Relaxed structures from a DFT study of these cases:
- a 2-atom Zn cluster on bare TiN(111), ending in Ti
- a single Zn adatom on bare TiN(111), ending in Ti
- a 3-atom Zn cluster on bare TiN(111), ending in Ti
- a 4-atom Zn cluster on bare TiN(111), ending in Ti
- a 5-atom Zn cluster on bare TiN(111), ending in Ti
- a 6-atom Zn cluster on bare TiN(111), ending in Ti

They can include metastable forms and reference structures, such as a clean host or a free molecule. Learned potentials proposed many of the starting structures, and made any amorphous part.

A slab (N36O12Ti48Zn5, net moment 3.1 μB), relaxed in RPBE with the first 48 atoms held:
101
Lattice="10.3475 0 0 -5.1737 8.9612 0 0 0 26.7" pbc="T T F"
O 1.725 0 2
O 6.898 0 2
O -0.862 1.494 2
O 4.311 1.494 2
O 1.725 2.987 2
O 6.898 2.987 2
O -0.862 4.481 2
O 4.311 4.481 2
O -3.449 5.974 2
O 1.725 5.974 2
O -0.862 7.468 2
O 4.311 7.468 2
Ti 3.449 0 2.95
Ti 8.623 0 2.95
Ti 0.862 1.494 2.95
Ti 6.036 1.494 2.95
Ti -1.725 2.987 2.95
Ti 3.449 2.987 2.95
Ti 0.862 4.481 2.95
Ti 6.036 4.481 2.95
Ti -1.725 5.974 2.95
Ti 3.449 5.974 2.95
Ti -4.312 7.468 2.95
Ti 0.862 7.468 2.95
N 0 0 4.17
N 5.174 0 4.17
N 2.587 1.494 4.17
N 7.761 1.494 4.17
N 0 2.987 4.17
N 5.174 2.987 4.17
N -2.587 4.481 4.17
N 2.587 4.481 4.17
N 0 5.974 4.17
N 5.174 5.974 4.17
N -2.587 7.468 4.17
N 2.587 7.468 4.17
Ti 1.725 0 5.389
Ti 6.898 0 5.389
Ti -0.862 1.494 5.389
Ti 4.311 1.494 5.389
Ti 1.725 2.987 5.389
Ti 6.898 2.987 5.389
Ti -0.862 4.481 5.389
Ti 4.311 4.481 5.389
Ti -3.449 5.974 5.389
Ti 1.725 5.974 5.389
Ti -0.862 7.468 5.389
Ti 4.311 7.468 5.389
N 8.625 0.001 6.661
N 0.862 1.495 6.659
N 6.035 1.492 6.659
N 3.445 2.987 6.657
N 8.617 2.987 6.66
N 0.862 4.479 6.659
N 6.035 4.482 6.659
N -1.723 5.974 6.661
N 3.451 5.977 6.661
N -4.31 7.47 6.662
N 0.864 7.466 6.662
N -1.723 8.959 6.661
Ti 2.587 1.495 7.912
Ti 7.76 1.493 7.918
Ti -0.005 2.987 7.913
Ti 5.162 2.987 7.915
Ti -2.588 4.481 7.918
Ti 2.587 4.48 7.912
Ti -0.003 5.976 7.923
Ti 5.179 5.98 7.919
Ti -2.586 7.462 7.926
Ti 2.587 7.474 7.925
Ti 0.006 8.956 7.919
Ti 5.171 8.96 7.923
N 4.309 1.49 9.154
N 9.475 1.496 9.162
N 1.719 2.987 9.161
N 6.881 2.987 9.162
N -0.873 4.479 9.162
N 4.309 4.485 9.154
N -3.441 5.984 9.171
N 1.732 5.981 9.16
N -0.854 7.454 9.174
N 4.32 7.481 9.174
N -3.442 8.954 9.161
N 1.732 8.952 9.171
Ti 8.625 0.016 10.318
Ti 0.858 1.486 10.292
Ti 6.023 1.487 10.289
Ti 3.448 2.987 10.32
Ti 8.603 2.987 10.294
Ti 0.858 4.489 10.292
Ti 6.023 4.488 10.288
Ti -1.722 5.958 10.319
Ti 3.462 5.976 10.286
Ti -4.294 7.476 10.322
Ti 0.88 7.46 10.322
Ti -1.712 8.959 10.286
Zn -0.022 2.99 12.437
Zn 5.035 2.989 12.418
Zn 2.516 1.395 12.457
Zn 2.515 4.578 12.457
Zn 1.742 2.986 14.34

A slab (N36O12Ti48Zn6), relaxed in PBEsol with the first 48 atoms held:
102
Lattice="10.3475 0 0 -5.1737 8.9612 0 0 0 26.7" pbc="T T F"
O 1.725 0 2
O 6.898 0 2
O -0.862 1.494 2
O 4.311 1.494 2
O 1.725 2.987 2
O 6.898 2.987 2
O -0.862 4.481 2
O 4.311 4.481 2
O -3.449 5.974 2
O 1.725 5.974 2
O -0.862 7.468 2
O 4.311 7.468 2
Ti 3.449 0 2.95
Ti 8.623 0 2.95
Ti 0.862 1.494 2.95
Ti 6.036 1.494 2.95
Ti -1.725 2.987 2.95
Ti 3.449 2.987 2.95
Ti 0.862 4.481 2.95
Ti 6.036 4.481 2.95
Ti -1.725 5.974 2.95
Ti 3.449 5.974 2.95
Ti -4.312 7.468 2.95
Ti 0.862 7.468 2.95
N 0 0 4.17
N 5.174 0 4.17
N 2.587 1.494 4.17
N 7.761 1.494 4.17
N 0 2.987 4.17
N 5.174 2.987 4.17
N -2.587 4.481 4.17
N 2.587 4.481 4.17
N 0 5.974 4.17
N 5.174 5.974 4.17
N -2.587 7.468 4.17
N 2.587 7.468 4.17
Ti 1.725 0 5.389
Ti 6.898 0 5.389
Ti -0.862 1.494 5.389
Ti 4.311 1.494 5.389
Ti 1.725 2.987 5.389
Ti 6.898 2.987 5.389
Ti -0.862 4.481 5.389
Ti 4.311 4.481 5.389
Ti -3.449 5.974 5.389
Ti 1.725 5.974 5.389
Ti -0.862 7.468 5.389
Ti 4.311 7.468 5.389
N 3.451 0.003 6.61
N 8.624 0.003 6.609
N 0.868 1.5 6.612
N 6.04 1.492 6.614
N -1.722 2.985 6.61
N 3.451 2.989 6.61
N 0.861 4.484 6.612
N 6.037 4.48 6.609
N -1.725 5.974 6.609
N 3.449 5.978 6.607
N -4.311 7.47 6.608
N 0.86 7.47 6.611
Ti 0.005 0.011 7.83
Ti 5.17 0.004 7.849
Ti 2.596 1.497 7.839
Ti 7.764 1.497 7.841
Ti -0.001 2.989 7.845
Ti 5.175 2.976 7.836
Ti -2.582 4.473 7.832
Ti 2.587 4.486 7.833
Ti -0.003 5.975 7.834
Ti 5.172 5.972 7.83
Ti -2.586 7.468 7.831
Ti 2.581 7.469 7.834
N 1.731 0.014 9.047
N 4.304 4.476 9.039
N 6.901 5.966 9.044
N 4.308 7.476 9.028
N 6.881 0.004 9.065
N -0.846 1.506 9.067
N 4.327 1.489 9.077
N 1.729 3 9.067
N 6.906 2.976 9.065
N -0.861 4.468 9.058
N 1.715 5.979 9.053
N -0.861 7.481 9.062
Ti 8.626 0.01 10.121
Ti 3.449 2.993 10.138
Ti 6.015 4.484 10.129
Ti -1.71 5.98 10.121
Ti 6.032 7.47 10.13
Ti 0.871 1.493 10.164
Ti 6.041 1.499 10.169
Ti -1.724 3.002 10.166
Ti 0.871 4.495 10.158
Ti 3.465 5.981 10.154
Ti 0.878 7.471 10.166
Ti -1.74 8.95 10.155
Zn 7.614 4.65 12.189
Zn 2.725 4.652 12.18
Zn -2.767 7.322 12.198
Zn 2.814 7.484 12.208
Zn 5.118 8.765 12.198
Zn 5.164 5.986 12.27

A slab (N36O12Ti48Zn6), relaxed in PBEsol with the first 48 atoms held:
102
Lattice="10.3475 0 0 -5.1737 8.9612 0 0 0 26.7" pbc="T T F"
O 1.725 0 2
O 6.898 0 2
O -0.862 1.494 2
O 4.311 1.494 2
O 1.725 2.987 2
O 6.898 2.987 2
O -0.862 4.481 2
O 4.311 4.481 2
O -3.449 5.974 2
O 1.725 5.974 2
O -0.862 7.468 2
O 4.311 7.468 2
Ti 3.449 0 2.95
Ti 8.623 0 2.95
Ti 0.862 1.494 2.95
Ti 6.036 1.494 2.95
Ti -1.725 2.987 2.95
Ti 3.449 2.987 2.95
Ti 0.862 4.481 2.95
Ti 6.036 4.481 2.95
Ti -1.725 5.974 2.95
Ti 3.449 5.974 2.95
Ti -4.312 7.468 2.95
Ti 0.862 7.468 2.95
N 0 0 4.17
N 5.174 0 4.17
N 2.587 1.494 4.17
N 7.761 1.494 4.17
N 0 2.987 4.17
N 5.174 2.987 4.17
N -2.587 4.481 4.17
N 2.587 4.481 4.17
N 0 5.974 4.17
N 5.174 5.974 4.17
N -2.587 7.468 4.17
N 2.587 7.468 4.17
Ti 1.725 0 5.389
Ti 6.898 0 5.389
Ti -0.862 1.494 5.389
Ti 4.311 1.494 5.389
Ti 1.725 2.987 5.389
Ti 6.898 2.987 5.389
Ti -0.862 4.481 5.389
Ti 4.311 4.481 5.389
Ti -3.449 5.974 5.389
Ti 1.725 5.974 5.389
Ti -0.862 7.468 5.389
Ti 4.311 7.468 5.389
N 3.452 0.007 6.612
N 0.867 1.491 6.613
N 6.038 1.498 6.61
N -1.721 2.985 6.612
N 3.445 2.993 6.614
N 0.863 4.483 6.61
N 6.035 4.484 6.609
N -1.723 5.978 6.609
N 3.445 5.977 6.613
N -4.309 7.466 6.611
N 0.863 7.476 6.613
N 3.452 8.958 6.613
Ti 5.176 0.009 7.845
Ti 2.593 1.503 7.849
Ti 7.766 1.489 7.84
Ti 0.005 2.98 7.841
Ti 5.163 2.988 7.835
Ti -2.585 4.478 7.827
Ti 2.578 4.485 7.846
Ti 0.006 5.987 7.835
Ti 5.173 5.977 7.839
Ti -2.589 7.471 7.839
Ti 2.579 7.469 7.847
Ti -5.167 8.949 7.837
N -0.853 1.484 9.037
N 6.9 2.983 9.018
N -0.852 4.48 9.019
N 1.736 0.011 9.066
N 6.9 0.001 9.091
N 4.317 1.515 9.085
N 1.727 2.989 9.091
N 4.298 4.482 9.067
N -3.442 5.97 9.066
N 1.709 5.983 9.083
N -0.853 7.484 9.065
N 4.302 7.466 9.065
Ti 3.447 0.008 10.142
Ti 6.058 1.524 10.146
Ti 0.835 4.485 10.148
Ti 6.036 4.47 10.138
Ti -1.702 5.976 10.137
Ti 3.454 5.985 10.142
Ti 8.645 0.006 10.162
Ti 0.855 1.484 10.162
Ti -1.726 2.999 10.163
Ti 3.456 3.005 10.174
Ti -4.312 7.478 10.16
Ti 0.852 7.474 10.174
Zn -0.983 1.706 12.225
Zn 5.277 5.983 12.218
Zn -2.631 7.387 12.216
Zn 6.952 3.151 12.268
Zn -1.026 4.523 12.268
Zn -3.053 5.292 13.466

A slab (N36O12Ti48Zn6), relaxed in PBEsol with the first 48 atoms held:
102
Lattice="10.3475 0 0 -5.1737 8.9612 0 0 0 26.7" pbc="T T F"
O 1.725 0 2
O 6.898 0 2
O -0.862 1.494 2
O 4.311 1.494 2
O 1.725 2.987 2
O 6.898 2.987 2
O -0.862 4.481 2
O 4.311 4.481 2
O -3.449 5.974 2
O 1.725 5.974 2
O -0.862 7.468 2
O 4.311 7.468 2
Ti 3.449 0 2.95
Ti 8.623 0 2.95
Ti 0.862 1.494 2.95
Ti 6.036 1.494 2.95
Ti -1.725 2.987 2.95
Ti 3.449 2.987 2.95
Ti 0.862 4.481 2.95
Ti 6.036 4.481 2.95
Ti -1.725 5.974 2.95
Ti 3.449 5.974 2.95
Ti -4.312 7.468 2.95
Ti 0.862 7.468 2.95
N 0 0 4.17
N 5.174 0 4.17
N 2.587 1.494 4.17
N 7.761 1.494 4.17
N 0 2.987 4.17
N 5.174 2.987 4.17
N -2.587 4.481 4.17
N 2.587 4.481 4.17
N 0 5.974 4.17
N 5.174 5.974 4.17
N -2.587 7.468 4.17
N 2.587 7.468 4.17
Ti 1.725 0 5.389
Ti 6.898 0 5.389
Ti -0.862 1.494 5.389
Ti 4.311 1.494 5.389
Ti 1.725 2.987 5.389
Ti 6.898 2.987 5.389
Ti -0.862 4.481 5.389
Ti 4.311 4.481 5.389
Ti -3.449 5.974 5.389
Ti 1.725 5.974 5.389
Ti -0.862 7.468 5.389
Ti 4.311 7.468 5.389
N 3.451 0.004 6.614
N 0.864 1.491 6.614
N 6.038 1.496 6.613
N -1.722 2.982 6.614
N 3.45 2.99 6.613
N 0.859 4.48 6.613
N 6.037 4.482 6.611
N -1.727 5.974 6.61
N 3.444 5.974 6.614
N -4.311 7.465 6.61
N 0.859 7.468 6.614
N 3.45 8.958 6.613
Ti 5.184 0.007 7.842
Ti 2.587 1.506 7.842
Ti 7.761 1.48 7.842
Ti 0.011 2.98 7.842
Ti 5.176 2.991 7.839
Ti -2.583 4.473 7.837
Ti 2.575 4.474 7.841
Ti -0.005 5.974 7.839
Ti 5.165 5.974 7.837
Ti -2.583 7.475 7.837
Ti 2.575 7.473 7.842
Ti -5.172 8.957 7.839
N -3.449 5.974 9.017
N 1.737 0.008 9.055
N 6.898 -0.001 9.067
N -0.856 1.482 9.075
N 4.318 1.505 9.075
N 1.724 2.987 9.068
N 6.911 2.978 9.055
N -0.862 4.465 9.055
N 4.297 4.487 9.055
N 1.711 5.974 9.075
N -0.862 7.482 9.055
N 4.298 7.461 9.055
Ti 0.871 1.48 10.152
Ti 6.044 1.506 10.152
Ti -1.727 2.991 10.169
Ti 3.456 3.001 10.152
Ti 0.846 4.48 10.151
Ti 6.044 4.494 10.153
Ti -1.742 5.974 10.153
Ti 3.454 5.974 10.169
Ti -4.304 7.453 10.153
Ti 0.846 7.468 10.152
Ti 3.456 8.947 10.151
Ti -1.727 8.956 10.169
Zn 5.301 3.208 12.191
Zn -0.257 5.972 12.191
Zn 5.3 8.738 12.191
Zn 7.658 4.656 12.278
Zn 5.377 5.973 12.278
Zn -2.689 7.291 12.278

A slab (N36O12Ti48Zn6), relaxed in PBEsol with the first 48 atoms held:
102
Lattice="10.3475 0 0 -5.1737 8.9612 0 0 0 26.7" pbc="T T F"
O 1.725 0 2
O 6.898 0 2
O -0.862 1.494 2
O 4.311 1.494 2
O 1.725 2.987 2
O 6.898 2.987 2
O -0.862 4.481 2
O 4.311 4.481 2
O -3.449 5.974 2
O 1.725 5.974 2
O -0.862 7.468 2
O 4.311 7.468 2
Ti 3.449 0 2.95
Ti 8.623 0 2.95
Ti 0.862 1.494 2.95
Ti 6.036 1.494 2.95
Ti -1.725 2.987 2.95
Ti 3.449 2.987 2.95
Ti 0.862 4.481 2.95
Ti 6.036 4.481 2.95
Ti -1.725 5.974 2.95
Ti 3.449 5.974 2.95
Ti -4.312 7.468 2.95
Ti 0.862 7.468 2.95
N 0 0 4.17
N 5.174 0 4.17
N 2.587 1.494 4.17
N 7.761 1.494 4.17
N 0 2.987 4.17
N 5.174 2.987 4.17
N -2.587 4.481 4.17
N 2.587 4.481 4.17
N 0 5.974 4.17
N 5.174 5.974 4.17
N -2.587 7.468 4.17
N 2.587 7.468 4.17
Ti 1.725 0 5.389
Ti 6.898 0 5.389
Ti -0.862 1.494 5.389
Ti 4.311 1.494 5.389
Ti 1.725 2.987 5.389
Ti 6.898 2.987 5.389
Ti -0.862 4.481 5.389
Ti 4.311 4.481 5.389
Ti -3.449 5.974 5.389
Ti 1.725 5.974 5.389
Ti -0.862 7.468 5.389
Ti 4.311 7.468 5.389
N 8.624 0.007 6.613
N 0.864 1.492 6.612
N 6.036 1.494 6.611
N -1.725 2.988 6.609
N 3.452 2.985 6.613
N 0.865 4.48 6.607
N 6.031 4.481 6.614
N -1.727 5.972 6.609
N 3.451 5.974 6.608
N 0.863 7.468 6.606
N 6.03 7.468 6.612
N -1.726 8.96 6.607
Ti 5.171 0.001 7.831
Ti 2.588 1.49 7.836
Ti 7.756 1.505 7.843
Ti 0.004 2.988 7.835
Ti 2.59 4.476 7.836
Ti 7.748 4.472 7.836
Ti 0 5.971 7.831
Ti 5.176 5.98 7.843
Ti -2.597 7.467 7.832
Ti 2.594 7.475 7.829
Ti 5.178 2.982 7.854
Ti -5.171 8.96 7.851
N 6.905 0.011 9.047
N -0.865 4.471 9.038
N 1.732 5.973 9.027
N -0.871 7.463 9.041
N -0.855 1.502 9.07
N 4.32 1.498 9.07
N 1.733 2.978 9.054
N 6.884 2.996 9.082
N 4.322 4.466 9.07
N 6.883 5.971 9.068
N 4.314 7.486 9.073
N -3.463 8.954 9.062
Ti 3.447 0.005 10.121
Ti -1.721 2.985 10.141
Ti -1.712 5.956 10.129
Ti 3.448 5.98 10.123
Ti 0.865 7.46 10.128
Ti 8.611 0 10.168
Ti 0.867 1.509 10.164
Ti 6.03 1.465 10.165
Ti 3.437 3.002 10.173
Ti 0.857 4.494 10.155
Ti 6.035 4.48 10.17
Ti -4.296 7.471 10.171
Zn 0.078 3.22 12.191
Zn 2.453 4.702 12.221
Zn 2.416 7.312 12.212
Zn -2.339 7.407 12.205
Zn -0.034 8.691 12.214
Zn 0.011 5.969 12.287

A slab (N36O12Ti48Zn6), relaxed in PBEsol with the first 48 atoms held:
102
Lattice="10.3475 0 0 -5.1737 8.9612 0 0 0 26.7" pbc="T T F"
O 1.725 0 2
O 6.898 0 2
O -0.862 1.494 2
O 4.311 1.494 2
O 1.725 2.987 2
O 6.898 2.987 2
O -0.862 4.481 2
O 4.311 4.481 2
O -3.449 5.974 2
O 1.725 5.974 2
O -0.862 7.468 2
O 4.311 7.468 2
Ti 3.449 0 2.95
Ti 8.623 0 2.95
Ti 0.862 1.494 2.95
Ti 6.036 1.494 2.95
Ti -1.725 2.987 2.95
Ti 3.449 2.987 2.95
Ti 0.862 4.481 2.95
Ti 6.036 4.481 2.95
Ti -1.725 5.974 2.95
Ti 3.449 5.974 2.95
Ti -4.312 7.468 2.95
Ti 0.862 7.468 2.95
N 0 0 4.17
N 5.174 0 4.17
N 2.587 1.494 4.17
N 7.761 1.494 4.17
N 0 2.987 4.17
N 5.174 2.987 4.17
N -2.587 4.481 4.17
N 2.587 4.481 4.17
N 0 5.974 4.17
N 5.174 5.974 4.17
N -2.587 7.468 4.17
N 2.587 7.468 4.17
Ti 1.725 0 5.389
Ti 6.898 0 5.389
Ti -0.862 1.494 5.389
Ti 4.311 1.494 5.389
Ti 1.725 2.987 5.389
Ti 6.898 2.987 5.389
Ti -0.862 4.481 5.389
Ti 4.311 4.481 5.389
Ti -3.449 5.974 5.389
Ti 1.725 5.974 5.389
Ti -0.862 7.468 5.389
Ti 4.311 7.468 5.389
N 3.447 0.004 6.612
N 0.867 1.488 6.613
N 6.035 1.496 6.61
N -1.722 2.981 6.613
N 3.445 2.993 6.613
N 0.86 4.482 6.609
N 6.033 4.48 6.61
N -1.725 5.976 6.61
N 3.445 5.978 6.612
N -4.311 7.467 6.614
N 0.858 7.473 6.613
N 3.451 8.954 6.613
Ti 5.173 0.01 7.843
Ti 2.591 1.509 7.847
Ti 7.765 1.481 7.837
Ti 0.008 2.977 7.837
Ti 5.163 2.988 7.835
Ti -2.584 4.475 7.831
Ti 2.578 4.486 7.843
Ti 0.003 5.983 7.835
Ti 5.172 5.976 7.837
Ti -2.588 7.469 7.838
Ti 2.571 7.471 7.847
Ti -5.171 8.956 7.843
N 6.902 2.977 9.022
N -0.858 4.472 9.022
N -3.44 5.957 9.05
N 1.729 0.011 9.055
N 4.308 1.513 9.081
N 9.495 1.475 9.069
N 1.733 2.994 9.077
N 4.298 4.483 9.061
N 1.708 5.986 9.082
N -0.859 7.479 9.061
N 4.299 7.469 9.056
N 1.713 8.957 9.077
Ti 3.435 0.002 10.147
Ti 6.046 1.511 10.132
Ti -1.715 2.969 10.149
Ti 0.84 4.479 10.131
Ti 6.025 4.472 10.138
Ti -1.713 5.978 10.14
Ti 3.452 5.986 10.147
Ti 0.868 1.487 10.165
Ti 3.451 3.009 10.166
Ti -4.303 7.452 10.169
Ti 0.841 7.475 10.167
Ti 3.45 8.953 10.165
Zn 6.956 3.073 12.226
Zn -0.965 4.47 12.226
Zn 5.294 5.96 12.237
Zn -2.636 7.358 12.237
Zn 5.283 8.768 12.197
Zn -3.005 5.207 13.405

A slab (N36O12Ti48Zn6, net moment 0.3 μB), relaxed in r2SCAN+rVV10 with the first 48 atoms held:
102
Lattice="10.3475 0 0 -5.1737 8.9612 0 0 0 26.7" pbc="T T F"
O 1.725 0 2
O 6.898 0 2
O -0.862 1.494 2
O 4.311 1.494 2
O 1.725 2.987 2
O 6.898 2.987 2
O -0.862 4.481 2
O 4.311 4.481 2
O -3.449 5.974 2
O 1.725 5.974 2
O -0.862 7.468 2
O 4.311 7.468 2
Ti 3.449 0 2.95
Ti 8.623 0 2.95
Ti 0.862 1.494 2.95
Ti 6.036 1.494 2.95
Ti -1.725 2.987 2.95
Ti 3.449 2.987 2.95
Ti 0.862 4.481 2.95
Ti 6.036 4.481 2.95
Ti -1.725 5.974 2.95
Ti 3.449 5.974 2.95
Ti -4.312 7.468 2.95
Ti 0.862 7.468 2.95
N 0 0 4.17
N 5.174 0 4.17
N 2.587 1.494 4.17
N 7.761 1.494 4.17
N 0 2.987 4.17
N 5.174 2.987 4.17
N -2.587 4.481 4.17
N 2.587 4.481 4.17
N 0 5.974 4.17
N 5.174 5.974 4.17
N -2.587 7.468 4.17
N 2.587 7.468 4.17
Ti 1.725 0 5.389
Ti 6.898 0 5.389
Ti -0.862 1.494 5.389
Ti 4.311 1.494 5.389
Ti 1.725 2.987 5.389
Ti 6.898 2.987 5.389
Ti -0.862 4.481 5.389
Ti 4.311 4.481 5.389
Ti -3.449 5.974 5.389
Ti 1.725 5.974 5.389
Ti -0.862 7.468 5.389
Ti 4.311 7.468 5.389
N 3.451 0.004 6.627
N 0.865 1.492 6.626
N 6.038 1.496 6.626
N -1.723 2.984 6.627
N 3.45 2.99 6.626
N 0.86 4.48 6.626
N 6.037 4.482 6.623
N -1.726 5.974 6.623
N 3.445 5.974 6.627
N -4.311 7.466 6.623
N 0.86 7.469 6.626
N 3.45 8.958 6.626
Ti 5.184 0.007 7.866
Ti 2.587 1.506 7.866
Ti 7.761 1.482 7.866
Ti 0.011 2.981 7.866
Ti 5.176 2.991 7.862
Ti -2.582 4.472 7.861
Ti 2.576 4.475 7.866
Ti -0.004 5.974 7.862
Ti 5.163 5.974 7.861
Ti -2.582 7.477 7.861
Ti 2.576 7.474 7.866
Ti -5.172 8.958 7.862
N -3.449 5.974 9.036
N 1.736 0.009 9.078
N 6.898 0 9.083
N -0.855 1.481 9.096
N 4.319 1.506 9.096
N 1.725 2.987 9.084
N 6.91 2.978 9.078
N -0.86 4.466 9.078
N 4.298 4.486 9.078
N 1.71 5.974 9.096
N -0.86 7.482 9.078
N 4.298 7.462 9.078
Ti 3.449 -0.001 10.225
Ti 0.874 1.487 10.204
Ti 6.048 1.5 10.204
Ti -1.725 2.988 10.225
Ti 3.449 3.001 10.204
Ti 0.851 4.474 10.204
Ti 6.045 4.497 10.203
Ti -1.743 5.974 10.203
Ti 3.45 5.974 10.225
Ti -4.302 7.452 10.203
Ti 0.851 7.475 10.204
Ti 3.449 8.948 10.204
Zn 5.309 3.221 12.243
Zn -0.27 5.973 12.243
Zn 5.308 8.727 12.243
Zn -2.692 4.663 12.335
Zn 5.384 5.974 12.335
Zn -2.692 7.285 12.335

A slab (N36O12Ti48Zn6), relaxed in RPBE with the first 48 atoms held:
102
Lattice="10.3475 0 0 -5.1737 8.9612 0 0 0 26.7" pbc="T T F"
O 1.725 0 2
O 6.898 0 2
O -0.862 1.494 2
O 4.311 1.494 2
O 1.725 2.987 2
O 6.898 2.987 2
O -0.862 4.481 2
O 4.311 4.481 2
O -3.449 5.974 2
O 1.725 5.974 2
O -0.862 7.468 2
O 4.311 7.468 2
Ti 3.449 0 2.95
Ti 8.623 0 2.95
Ti 0.862 1.494 2.95
Ti 6.036 1.494 2.95
Ti -1.725 2.987 2.95
Ti 3.449 2.987 2.95
Ti 0.862 4.481 2.95
Ti 6.036 4.481 2.95
Ti -1.725 5.974 2.95
Ti 3.449 5.974 2.95
Ti -4.312 7.468 2.95
Ti 0.862 7.468 2.95
N 0 0 4.17
N 5.174 0 4.17
N 2.587 1.494 4.17
N 7.761 1.494 4.17
N 0 2.987 4.17
N 5.174 2.987 4.17
N -2.587 4.481 4.17
N 2.587 4.481 4.17
N 0 5.974 4.17
N 5.174 5.974 4.17
N -2.587 7.468 4.17
N 2.587 7.468 4.17
Ti 1.725 0 5.389
Ti 6.898 0 5.389
Ti -0.862 1.494 5.389
Ti 4.311 1.494 5.389
Ti 1.725 2.987 5.389
Ti 6.898 2.987 5.389
Ti -0.862 4.481 5.389
Ti 4.311 4.481 5.389
Ti -3.449 5.974 5.389
Ti 1.725 5.974 5.389
Ti -0.862 7.468 5.389
Ti 4.311 7.468 5.389
N 3.45 0.001 6.661
N 0.864 1.491 6.658
N 6.037 1.497 6.658
N -1.724 2.987 6.661
N 3.451 2.99 6.658
N 0.859 4.481 6.658
N 6.038 4.484 6.66
N -1.728 5.974 6.66
N 3.448 5.974 6.661
N -4.31 7.465 6.66
N 0.859 7.467 6.658
N 3.451 8.959 6.658
Ti 5.184 0.006 7.915
Ti 2.586 1.505 7.915
Ti 7.76 1.482 7.915
Ti 0.01 2.982 7.915
Ti 5.177 2.993 7.918
Ti -2.583 4.475 7.922
Ti 2.577 4.475 7.915
Ti -0.006 5.974 7.918
Ti 5.167 5.974 7.922
Ti -2.583 7.474 7.922
Ti 2.577 7.474 7.915
Ti -5.171 8.956 7.918
N -3.449 5.974 9.137
N 1.735 0.006 9.161
N 6.898 0 9.158
N -0.856 1.483 9.168
N 4.317 1.504 9.168
N 1.725 2.987 9.158
N 6.908 2.981 9.161
N -0.862 4.469 9.161
N 4.301 4.487 9.161
N 1.712 5.974 9.168
N -0.862 7.48 9.161
N 4.301 7.462 9.161
Ti 3.449 0.001 10.312
Ti 0.872 1.489 10.29
Ti 6.046 1.498 10.29
Ti -1.724 2.987 10.312
Ti 3.448 2.998 10.29
Ti 0.854 4.474 10.29
Ti 6.042 4.491 10.322
Ti -1.736 5.974 10.322
Ti 3.449 5.974 10.312
Ti -4.306 7.458 10.322
Ti 0.853 7.474 10.29
Ti 3.448 8.951 10.29
Zn 5.264 3.143 12.423
Zn -0.18 5.974 12.423
Zn -5.084 8.805 12.423
Zn -2.664 4.614 12.531
Zn 5.328 5.974 12.531
Zn -2.664 7.335 12.531

A slab (N36O12Ti48Zn6, net moment 3.1 μB), relaxed in r2SCAN+rVV10 with the first 48 atoms held:
102
Lattice="10.3475 0 0 -5.1737 8.9612 0 0 0 26.7" pbc="T T F"
O 1.725 0 2
O 6.898 0 2
O -0.862 1.494 2
O 4.311 1.494 2
O 1.725 2.987 2
O 6.898 2.987 2
O -0.862 4.481 2
O 4.311 4.481 2
O -3.449 5.974 2
O 1.725 5.974 2
O -0.862 7.468 2
O 4.311 7.468 2
Ti 3.449 0 2.95
Ti 8.623 0 2.95
Ti 0.862 1.494 2.95
Ti 6.036 1.494 2.95
Ti -1.725 2.987 2.95
Ti 3.449 2.987 2.95
Ti 0.862 4.481 2.95
Ti 6.036 4.481 2.95
Ti -1.725 5.974 2.95
Ti 3.449 5.974 2.95
Ti -4.312 7.468 2.95
Ti 0.862 7.468 2.95
N 0 0 4.17
N 5.174 0 4.17
N 2.587 1.494 4.17
N 7.761 1.494 4.17
N 0 2.987 4.17
N 5.174 2.987 4.17
N -2.587 4.481 4.17
N 2.587 4.481 4.17
N 0 5.974 4.17
N 5.174 5.974 4.17
N -2.587 7.468 4.17
N 2.587 7.468 4.17
Ti 1.725 0 5.389
Ti 6.898 0 5.389
Ti -0.862 1.494 5.389
Ti 4.311 1.494 5.389
Ti 1.725 2.987 5.389
Ti 6.898 2.987 5.389
Ti -0.862 4.481 5.389
Ti 4.311 4.481 5.389
Ti -3.449 5.974 5.389
Ti 1.725 5.974 5.389
Ti -0.862 7.468 5.389
Ti 4.311 7.468 5.389
N 3.448 0.004 6.628
N 0.865 1.49 6.626
N 6.035 1.495 6.625
N -1.722 2.982 6.627
N 3.447 2.991 6.628
N 0.861 4.482 6.625
N 6.035 4.482 6.625
N -1.725 5.976 6.625
N 3.447 5.977 6.628
N -4.311 7.467 6.626
N 0.86 7.471 6.628
N 3.451 8.958 6.626
Ti 5.175 0.005 7.865
Ti 2.59 1.507 7.873
Ti 7.766 1.486 7.862
Ti 0.004 2.979 7.862
Ti 5.164 2.99 7.862
Ti -2.583 4.475 7.856
Ti 2.582 4.482 7.865
Ti 0.003 5.984 7.863
Ti 5.173 5.977 7.864
Ti -2.589 7.469 7.864
Ti 2.574 7.472 7.873
Ti -5.17 8.955 7.866
N 6.904 2.981 9.049
N -0.86 4.473 9.049
N 1.725 0.012 9.08
N -0.852 1.475 9.091
N 4.313 1.507 9.092
N 1.734 2.996 9.094
N 4.299 4.484 9.087
N -3.441 5.96 9.075
N 1.713 5.98 9.092
N -0.859 7.48 9.087
N 4.3 7.473 9.08
N 1.713 8.958 9.094
Ti 3.431 0.007 10.203
Ti 0.871 1.492 10.218
Ti 6.047 1.513 10.186
Ti -1.713 2.967 10.21
Ti 3.452 3.002 10.235
Ti 0.841 4.481 10.185
Ti 6.028 4.469 10.195
Ti -1.711 5.976 10.196
Ti 3.453 5.993 10.203
Ti -4.305 7.456 10.221
Ti 0.848 7.472 10.235
Ti 3.446 8.953 10.217
Zn 6.972 3.074 12.3
Zn -0.972 4.458 12.3
Zn 5.311 5.969 12.301
Zn -2.651 7.349 12.301
Zn -5.064 8.769 12.251
Zn -3 5.202 13.464
